Relaxed structures from a DFT study of these cases:
- the reaction Ni* + 2 Cl* → Ni vacancy + NiCl2(g) at a top Ni atom (originally bonded to 5 Cl) on NiCl2(10-14)
- the reaction Ni(PMe3)* + 2 Cl* → Ni vacancy + NiCl2(PMe3)(g) at a top Ni atom (originally bonded to 5 Cl) on NiCl2(10-14)
- the reaction Ni* + PMe3(g) → Ni(PMe3)* at a top Ni atom (originally bonded to 5 Cl) on NiCl2(10-14)
- a top Ni atom (originally bonded to 5 Cl) carrying 1 PMe3 on NiCl2(10-14)
- the reaction Ni* + 2 Cl* + PMe3(g) → Ni vacancy + NiCl2(PMe3)(g) at a top Ni atom (originally bonded to 5 Cl) on NiCl2(10-14)
- the etch reaction NiCl2(s) + PMe3(g) → NiCl2(PMe3)(g) of bulk NiCl2 (R-3m)

They can include metastable forms and reference structures, such as a clean host or a free molecule. Learned potentials proposed many of the starting structures, and made any amorphous part.

A slab (C3Cl48H9Ni24P, net moment 48 μB), relaxed in r2SCAN+rVV10 with the first 18 atoms held:
85
Lattice="12.4831 0 0 -4.6805 11.5724 0 0 0 27.5" pbc="T T F"
Cl 9.55 1.821 6
Cl 6.689 3.749 6
Cl 3.828 5.678 6
Cl 0.968 7.607 6
Cl -1.893 9.536 6
Cl 7.73 11.464 6
Cl 4.924 1.132 6.312
Cl 2.064 3.06 6.312
Cl -0.797 4.989 6.312
Cl 8.825 6.918 6.312
Cl 5.965 8.847 6.312
Cl 3.104 10.775 6.312
Ni 7.295 1.563 6.384
Ni 4.435 3.492 6.384
Ni 1.574 5.42 6.384
Ni -1.287 7.349 6.384
Ni 8.336 9.278 6.384
Ni 5.475 11.207 6.384
Cl 2.518 0.64 8.746
Ni 4.867 1.045 8.717
Cl 7.225 1.456 8.703
Ni 1.998 2.967 8.717
Cl 4.363 3.383 8.699
Ni -0.86 4.896 8.728
Cl 1.5 5.307 8.701
Cl 6.41 6.433 8.747
Ni 8.764 6.823 8.717
Cl -1.361 7.238 8.701
Ni 5.905 8.762 8.718
Cl 8.262 9.17 8.699
Ni 3.048 10.691 8.721
Cl 5.403 11.102 8.703
Cl -0.356 2.571 8.766
Cl 9.279 4.492 8.767
Cl 3.554 8.361 8.755
Cl 0.697 10.287 8.755
Ni 2.475 0.575 11.134
Cl 4.823 0.975 11.109
Cl 1.969 2.899 11.099
Cl -0.894 4.842 11.121
Ni 6.366 6.369 11.134
Cl 8.712 6.769 11.099
Ni 3.509 8.298 11.141
Cl 5.857 8.694 11.11
Ni 0.655 10.222 11.141
Cl 3 10.62 11.113
Cl 0.125 0.159 11.156
Ni -0.401 2.505 11.162
Cl 6.857 4.037 11.155
Ni 9.234 4.425 11.161
Cl 4.001 5.958 11.168
Cl 1.149 7.877 11.173
Cl -1.703 9.804 11.166
Cl 9.748 2.117 11.294
Ni 0.059 0.054 13.464
Cl -0.332 2.422 13.549
Ni 6.783 3.93 13.46
Ni 3.932 5.855 13.484
Ni 1.083 7.781 13.487
Ni -1.77 9.7 13.481
Cl 2.436 0.476 13.556
Cl 9.127 4.465 13.55
Cl 6.286 6.294 13.557
Cl 3.446 8.213 13.562
Cl 0.597 10.134 13.56
Cl 7.37 1.756 13.835
Ni 9.72 2.085 13.823
Cl 4.529 3.671 13.883
Cl 1.68 5.595 13.906
Cl -1.167 7.514 13.903
Cl 8.465 9.436 13.881
Cl 5.631 11.36 13.865
H -1.688 4.715 15.992
P 9.913 2.47 16.092
H -0.4 3.53 16.201
C -1.406 3.802 16.519
H 8.016 3.91 16.451
H 11.466 0.744 16.734
H 7.609 2.22 16.772
H 9.799 0.219 16.947
C 8.372 2.985 16.909
C 10.482 1.057 17.083
H -1.412 3.986 17.595
H 8.541 3.16 17.973
H 10.541 1.322 18.141

A slab (C3Cl48H9Ni24P, net moment 48 μB), relaxed in r2SCAN+rVV10 with the first 18 atoms held:
85
Lattice="12.4831 0 0 -4.6805 11.5724 0 0 0 27.5" pbc="T T F"
Cl 9.55 1.821 6
Cl 6.689 3.749 6
Cl 3.828 5.678 6
Cl 0.968 7.607 6
Cl -1.893 9.536 6
Cl 7.73 11.464 6
Cl 4.924 1.132 6.312
Cl 2.064 3.06 6.312
Cl -0.797 4.989 6.312
Cl 8.825 6.918 6.312
Cl 5.965 8.847 6.312
Cl 3.104 10.775 6.312
Ni 7.295 1.563 6.384
Ni 4.435 3.492 6.384
Ni 1.574 5.42 6.384
Ni -1.287 7.349 6.384
Ni 8.336 9.278 6.384
Ni 5.475 11.207 6.384
Cl 2.52 0.64 8.749
Ni 4.869 1.046 8.717
Cl 7.225 1.458 8.704
Ni 1.999 2.97 8.717
Cl 4.361 3.384 8.7
Ni -0.857 4.899 8.727
Cl 1.501 5.314 8.701
Cl 6.411 6.433 8.749
Ni 8.766 6.825 8.716
Cl -1.359 7.24 8.701
Ni 5.906 8.763 8.716
Cl 8.264 9.17 8.7
Ni 3.049 10.693 8.72
Cl 5.404 11.103 8.704
Cl -0.351 2.574 8.763
Cl 9.28 4.495 8.768
Cl 3.553 8.362 8.757
Cl 0.699 10.287 8.756
Ni 2.477 0.577 11.134
Cl 4.824 0.976 11.11
Cl 1.969 2.903 11.1
Cl -0.891 4.844 11.121
Ni 6.367 6.369 11.135
Cl 8.714 6.771 11.099
Ni 3.51 8.299 11.143
Cl 5.858 8.695 11.109
Ni 0.657 10.223 11.142
Cl 3.001 10.622 11.113
Cl 0.128 0.162 11.153
Ni -0.398 2.508 11.161
Cl 6.86 4.037 11.153
Ni 9.235 4.428 11.162
Cl 4.001 5.958 11.169
Cl 1.151 7.878 11.175
Cl -1.698 9.801 11.168
Cl 9.753 2.12 11.291
Ni 0.058 0.047 13.459
Ni 6.786 3.93 13.459
Cl 9.128 4.461 13.549
Ni 3.934 5.854 13.483
Ni 1.086 7.781 13.49
Ni -1.768 9.697 13.482
Cl 2.436 0.473 13.554
Cl -0.33 2.416 13.553
Cl 6.288 6.294 13.555
Cl 3.449 8.213 13.563
Cl 0.601 10.133 13.562
Cl 7.381 1.759 13.844
Ni 9.729 2.078 13.821
Cl 5.627 11.347 13.839
Cl 4.531 3.67 13.883
Cl 1.682 5.596 13.908
Cl -1.163 7.513 13.908
Cl 8.466 9.433 13.881
P 9.967 2.432 16.093
H -0.524 3.799 16.094
H 10.5 4.788 16.084
C -1.525 3.898 16.515
H 11.786 0.936 16.594
H 7.903 3.567 16.593
H 10.226 0.161 16.864
H 7.762 1.831 16.867
C 10.785 1.086 17
C 8.414 2.693 17
H -1.455 4.013 17.599
H 10.861 1.325 18.063
H 8.608 2.855 18.063

A slab (C3Cl48H9Ni24P, net moment 46 μB), relaxed in r2SCAN+rVV10 with the first 18 atoms held:
85
Lattice="12.4831 0 0 -4.6805 11.5724 0 0 0 27.5" pbc="T T F"
Cl 9.55 1.821 6
Cl 6.689 3.749 6
Cl 3.828 5.678 6
Cl 0.968 7.607 6
Cl -1.893 9.536 6
Cl 7.73 11.464 6
Cl 4.924 1.132 6.312
Cl 2.064 3.06 6.312
Cl -0.797 4.989 6.312
Cl 8.825 6.918 6.312
Cl 5.965 8.847 6.312
Cl 3.104 10.775 6.312
Ni 7.295 1.563 6.384
Ni 4.435 3.492 6.384
Ni 1.574 5.42 6.384
Ni -1.287 7.349 6.384
Ni 8.336 9.278 6.384
Ni 5.475 11.207 6.384
Cl 2.52 0.643 8.744
Ni 4.869 1.048 8.713
Cl 7.228 1.459 8.702
Ni 1.998 2.971 8.717
Cl 4.361 3.386 8.698
Ni -0.86 4.897 8.732
Cl 1.498 5.312 8.702
Cl 6.412 6.435 8.747
Ni 8.766 6.821 8.721
Cl -1.361 7.237 8.703
Ni 5.907 8.764 8.715
Cl 8.266 9.166 8.701
Ni 3.05 10.694 8.717
Cl 5.406 11.105 8.703
Cl -0.357 2.573 8.776
Cl 9.277 4.49 8.774
Cl 3.555 8.364 8.752
Cl 0.699 10.289 8.751
Cl 0.14 0.161 11.143
Ni 2.484 0.581 11.129
Cl 4.826 0.979 11.101
Cl 1.972 2.906 11.098
Cl 6.852 4.038 11.137
Cl -0.905 4.84 11.13
Ni 6.365 6.371 11.132
Cl 8.713 6.76 11.111
Ni 3.512 8.305 11.138
Cl 5.86 8.697 11.107
Ni 0.658 10.228 11.136
Cl 3.003 10.627 11.109
Ni -0.391 2.508 11.174
Ni 9.227 4.416 11.172
Cl 3.999 5.966 11.163
Cl 1.155 7.885 11.169
Cl -1.695 9.805 11.165
Cl 9.747 2.097 11.31
Ni 0.077 0.064 13.447
Ni 6.742 3.923 13.436
Cl 2.455 0.483 13.548
Ni 3.922 5.871 13.478
Ni 1.08 7.79 13.482
Ni -1.762 9.709 13.479
Cl -0.324 2.407 13.553
Cl 9.106 4.373 13.564
Cl 6.286 6.29 13.553
Cl 3.449 8.225 13.561
Cl 0.607 10.14 13.559
Ni 9.638 1.987 13.744
Cl 7.232 1.727 13.756
Cl 5.636 11.31 13.758
Cl 4.489 3.688 13.876
Cl 1.673 5.61 13.894
Cl -1.168 7.524 13.895
Cl 8.474 9.452 13.895
P 9.62 1.963 15.984
H 7.662 0.616 16.333
H 4.454 11.209 16.345
H 11.744 0.922 16.432
H 7.839 3.518 16.427
H -0.611 2.687 16.484
H 9.417 4.32 16.49
C 8.691 0.571 16.685
C 11.254 1.837 16.77
C 8.87 3.42 16.769
H 8.714 0.618 17.776
H 11.151 1.805 17.857
H 8.875 3.308 17.855

A slab (C3Cl48H9Ni24P, net moment 48 μB), relaxed in r2SCAN+rVV10 with the first 18 atoms held:
85
Lattice="12.4831 0 0 -4.6805 11.5724 0 0 0 27.5" pbc="T T F"
Cl 9.55 1.821 6
Cl 6.689 3.749 6
Cl 3.828 5.678 6
Cl 0.968 7.607 6
Cl -1.893 9.536 6
Cl 7.73 11.464 6
Cl 4.924 1.132 6.312
Cl 2.064 3.06 6.312
Cl -0.797 4.989 6.312
Cl 8.825 6.918 6.312
Cl 5.965 8.847 6.312
Cl 3.104 10.775 6.312
Ni 7.295 1.563 6.384
Ni 4.435 3.492 6.384
Ni 1.574 5.42 6.384
Ni -1.287 7.349 6.384
Ni 8.336 9.278 6.384
Ni 5.475 11.207 6.384
Cl 2.52 0.641 8.747
Ni 4.868 1.046 8.716
Cl 7.225 1.457 8.702
Ni 1.997 2.97 8.719
Cl 4.361 3.384 8.7
Ni -0.859 4.896 8.73
Cl 1.499 5.311 8.702
Cl 6.415 6.431 8.749
Ni 8.767 6.821 8.72
Cl -1.361 7.237 8.702
Ni 5.906 8.761 8.715
Cl 8.265 9.166 8.7
Ni 3.049 10.692 8.718
Cl 5.402 11.103 8.702
Cl -0.355 2.572 8.769
Cl 9.279 4.493 8.769
Cl 3.554 8.361 8.754
Cl 0.7 10.288 8.753
Cl 0.13 0.155 11.145
Ni 2.476 0.577 11.133
Cl 4.823 0.976 11.107
Cl 1.962 2.901 11.105
Cl 6.861 4.036 11.148
Cl -0.9 4.838 11.128
Ni 6.369 6.369 11.134
Cl 8.716 6.763 11.107
Ni 3.512 8.3 11.139
Cl 5.861 8.694 11.105
Ni 0.657 10.225 11.14
Cl 3.002 10.624 11.11
Ni -0.405 2.501 11.167
Ni 9.234 4.419 11.167
Cl 4.005 5.958 11.166
Cl 1.152 7.883 11.171
Cl -1.696 9.803 11.168
Cl 9.742 2.107 11.276
Ni 0.06 0.038 13.449
Ni 6.776 3.93 13.453
Ni 3.933 5.859 13.479
Ni 1.086 7.783 13.484
Ni -1.764 9.701 13.48
Cl 2.431 0.478 13.554
Cl -0.378 2.397 13.56
Cl 9.125 4.407 13.56
Cl 6.295 6.293 13.553
Cl 3.45 8.217 13.561
Cl 0.602 10.138 13.562
Cl 7.315 1.736 13.786
Ni 9.68 2.011 13.782
Cl 5.627 11.287 13.783
Cl 4.525 3.677 13.885
Cl 1.682 5.6 13.897
Cl -1.161 7.516 13.897
Cl 8.473 9.428 13.883
P 9.701 2.044 16.085
H 7.739 0.71 16.475
H 11.826 1.002 16.525
H 7.931 3.616 16.524
H 4.525 11.296 16.471
H -0.523 2.765 16.56
H 9.513 4.407 16.561
C 8.774 0.663 16.815
C 11.341 1.92 16.862
C 8.964 3.515 16.861
H 8.807 0.711 17.905
H 8.975 3.426 17.95
H 11.254 1.898 17.95

A slab (C3Cl48H9Ni24P, net moment 46 μB), relaxed in r2SCAN+rVV10 with the first 18 atoms held:
85
Lattice="12.4831 0 0 -4.6805 11.5724 0 0 0 27.5" pbc="T T F"
Cl 9.55 1.821 6
Cl 6.689 3.749 6
Cl 3.828 5.678 6
Cl 0.968 7.607 6
Cl -1.893 9.536 6
Cl 7.73 11.464 6
Cl 4.924 1.132 6.312
Cl 2.064 3.06 6.312
Cl -0.797 4.989 6.312
Cl 8.825 6.918 6.312
Cl 5.965 8.847 6.312
Cl 3.104 10.775 6.312
Ni 7.295 1.563 6.384
Ni 4.435 3.492 6.384
Ni 1.574 5.42 6.384
Ni -1.287 7.349 6.384
Ni 8.336 9.278 6.384
Ni 5.475 11.207 6.384
Cl 2.52 0.642 8.748
Ni 4.869 1.048 8.716
Cl 7.227 1.46 8.703
Ni 1.995 2.968 8.721
Cl 4.357 3.384 8.701
Ni -0.86 4.896 8.733
Cl 1.498 5.308 8.703
Cl 6.412 6.435 8.742
Ni 8.767 6.822 8.718
Cl -1.358 7.237 8.702
Ni 5.907 8.764 8.713
Cl 8.266 9.169 8.698
Ni 3.049 10.694 8.717
Cl 5.405 11.105 8.702
Cl -0.358 2.57 8.774
Cl 9.281 4.491 8.775
Cl 3.554 8.364 8.75
Cl 0.699 10.29 8.752
Cl 0.135 0.149 11.137
Ni 2.479 0.575 11.133
Cl 4.824 0.979 11.107
Cl 1.957 2.898 11.11
Cl 6.859 4.048 11.143
Cl -0.898 4.832 11.132
Ni 6.369 6.377 11.128
Cl 8.716 6.775 11.097
Ni 3.513 8.302 11.135
Cl 5.859 8.699 11.1
Ni 0.661 10.227 11.137
Cl 3.003 10.625 11.108
Ni -0.405 2.494 11.171
Ni 9.232 4.431 11.18
Cl 4.005 5.961 11.164
Cl 1.157 7.883 11.168
Cl -1.69 9.802 11.164
Cl 9.735 2.103 11.312
Ni 0.065 0.007 13.44
Ni 6.79 3.96 13.448
Ni 3.938 5.864 13.479
Cl 6.287 6.316 13.548
Ni 1.094 7.779 13.482
Ni -1.748 9.695 13.478
Cl 2.433 0.472 13.552
Cl -0.4 2.362 13.564
Cl 9.111 4.466 13.556
Cl 3.45 8.22 13.558
Cl 0.611 10.14 13.56
Ni 9.671 1.961 13.742
Cl 7.331 1.756 13.756
Cl 5.65 11.202 13.757
Cl 4.543 3.685 13.888
Cl 1.69 5.593 13.893
Cl -1.148 7.512 13.898
Cl 8.497 9.405 13.873
P 9.658 1.938 15.982
H 7.669 0.637 16.345
H 4.439 11.195 16.331
H 11.758 0.849 16.426
H 7.914 3.535 16.431
H -0.556 2.611 16.486
H 9.509 4.299 16.48
C 8.702 0.565 16.684
C 11.289 1.773 16.767
C 8.944 3.413 16.768
H 8.739 0.602 17.775
H 11.184 1.74 17.853
H 8.954 3.307 17.854

A slab (C3Cl48H9Ni24P, net moment 48 μB), relaxed in r2SCAN+rVV10 with the first 18 atoms held:
85
Lattice="12.4831 0 0 -4.6805 11.5724 0 0 0 27.5" pbc="T T F"
Cl 9.55 1.821 6
Cl 6.689 3.749 6
Cl 3.828 5.678 6
Cl 0.968 7.607 6
Cl -1.893 9.536 6
Cl 7.73 11.464 6
Cl 4.924 1.132 6.312
Cl 2.064 3.06 6.312
Cl -0.797 4.989 6.312
Cl 8.825 6.918 6.312
Cl 5.965 8.847 6.312
Cl 3.104 10.775 6.312
Ni 7.295 1.563 6.384
Ni 4.435 3.492 6.384
Ni 1.574 5.42 6.384
Ni -1.287 7.349 6.384
Ni 8.336 9.278 6.384
Ni 5.475 11.207 6.384
Cl 2.519 0.642 8.749
Ni 4.867 1.046 8.715
Cl 7.225 1.457 8.703
Ni 1.996 2.97 8.72
Cl 4.359 3.383 8.7
Ni -0.859 4.897 8.73
Cl 1.499 5.311 8.702
Cl 6.413 6.431 8.746
Ni 8.766 6.822 8.719
Cl -1.361 7.238 8.702
Ni 5.906 8.761 8.715
Cl 8.264 9.167 8.7
Ni 3.048 10.691 8.718
Cl 5.402 11.103 8.702
Cl -0.354 2.573 8.768
Cl 9.279 4.493 8.769
Cl 3.553 8.361 8.753
Cl 0.698 10.288 8.752
Cl 0.129 0.158 11.148
Ni 2.476 0.577 11.133
Cl 4.823 0.976 11.107
Cl 1.961 2.901 11.108
Cl 6.857 4.036 11.144
Cl -0.901 4.837 11.127
Ni 6.367 6.368 11.132
Cl 8.714 6.763 11.106
Ni 3.51 8.299 11.138
Cl 5.859 8.692 11.106
Ni 0.656 10.224 11.139
Cl 3.001 10.623 11.109
Ni -0.406 2.501 11.167
Ni 9.232 4.418 11.167
Cl 4.002 5.957 11.165
Cl 1.151 7.882 11.17
Cl -1.698 9.804 11.167
Cl 9.743 2.106 11.274
Ni 6.774 3.927 13.448
Ni 0.06 0.038 13.451
Ni 3.932 5.858 13.478
Ni 1.085 7.782 13.483
Ni -1.764 9.701 13.48
Cl 2.433 0.479 13.554
Cl -0.38 2.396 13.561
Cl 9.123 4.404 13.559
Cl 6.293 6.29 13.553
Cl 3.449 8.215 13.559
Cl 0.602 10.137 13.562
Cl 7.31 1.733 13.775
Ni 9.675 2.009 13.779
Cl 5.625 11.286 13.781
Cl 4.523 3.674 13.879
Cl 1.681 5.599 13.896
Cl -1.163 7.517 13.897
Cl 8.475 9.429 13.886
P 9.697 2.031 16.082
H 7.71 0.732 16.462
H 11.8 0.942 16.511
H 7.961 3.639 16.528
H 4.476 11.291 16.454
H -0.514 2.703 16.567
H 9.559 4.395 16.574
C 8.742 0.664 16.803
C 11.334 1.866 16.858
C 8.991 3.512 16.867
H 8.777 0.703 17.894
H 11.246 1.833 17.946
H 8.998 3.416 17.955

A slab (C3Cl48H9Ni24P, net moment 44 μB), relaxed in r2SCAN+rVV10 with the first 18 atoms held:
85
Lattice="12.4831 0 0 -4.6805 11.5724 0 0 0 27.5" pbc="T T F"
Cl 9.55 1.821 6
Cl 6.689 3.749 6
Cl 3.828 5.678 6
Cl 0.968 7.607 6
Cl -1.893 9.536 6
Cl 7.73 11.464 6
Cl 4.924 1.132 6.312
Cl 2.064 3.06 6.312
Cl -0.797 4.989 6.312
Cl 8.825 6.918 6.312
Cl 5.965 8.847 6.312
Cl 3.104 10.775 6.312
Ni 7.295 1.563 6.384
Ni 4.435 3.492 6.384
Ni 1.574 5.42 6.384
Ni -1.287 7.349 6.384
Ni 8.336 9.278 6.384
Ni 5.475 11.207 6.384
Cl 2.515 0.643 8.747
Ni 4.868 1.048 8.715
Cl 7.228 1.458 8.702
Ni 1.996 2.97 8.719
Cl 4.36 3.384 8.7
Ni -0.861 4.898 8.728
Cl 1.5 5.31 8.702
Cl 6.408 6.435 8.746
Ni 8.765 6.823 8.718
Cl -1.359 7.238 8.702
Ni 5.906 8.764 8.716
Cl 8.266 9.167 8.7
Ni 3.048 10.694 8.719
Cl 5.406 11.102 8.703
Cl -0.358 2.573 8.765
Cl 9.275 4.495 8.765
Cl 3.551 8.364 8.752
Cl 0.695 10.291 8.75
Cl 0.126 0.155 11.146
Ni 2.474 0.577 11.132
Cl 4.822 0.977 11.107
Cl 1.958 2.899 11.105
Cl 6.854 4.036 11.145
Cl -0.9 4.839 11.122
Ni 6.365 6.369 11.131
Cl 8.714 6.765 11.103
Ni 3.509 8.302 11.137
Cl 5.858 8.694 11.107
Ni 0.654 10.226 11.136
Cl 2.999 10.625 11.111
Ni -0.408 2.501 11.161
Ni 9.23 4.423 11.16
Cl 4 5.96 11.164
Cl 1.148 7.884 11.169
Cl -1.701 9.805 11.164
Cl 9.739 2.11 11.275
Ni 0.058 0.043 13.448
Ni 6.773 3.933 13.45
Ni 3.93 5.861 13.477
Ni 1.084 7.784 13.483
Ni -1.765 9.704 13.48
Cl 2.431 0.481 13.552
Cl -0.379 2.405 13.555
Cl 9.125 4.413 13.553
Cl 6.291 6.293 13.551
Cl 3.448 8.218 13.557
Cl 0.601 10.139 13.559
Cl 7.315 1.739 13.797
Ni 9.676 2.019 13.794
Cl 5.624 11.298 13.804
Cl 4.522 3.678 13.883
Cl 1.679 5.6 13.897
Cl -1.164 7.519 13.892
Cl 8.473 9.432 13.877
P 9.696 2.088 16.095
H 7.802 0.662 16.485
H 7.851 3.579 16.5
H 9.392 4.448 16.528
H 4.637 11.328 16.538
H 11.868 1.157 16.559
H -0.568 2.924 16.555
C 8.83 0.68 16.846
C 8.886 3.535 16.842
C 11.337 2.057 16.876
H 8.838 0.76 17.935
H 8.898 3.466 17.932
H 11.251 2.055 17.964
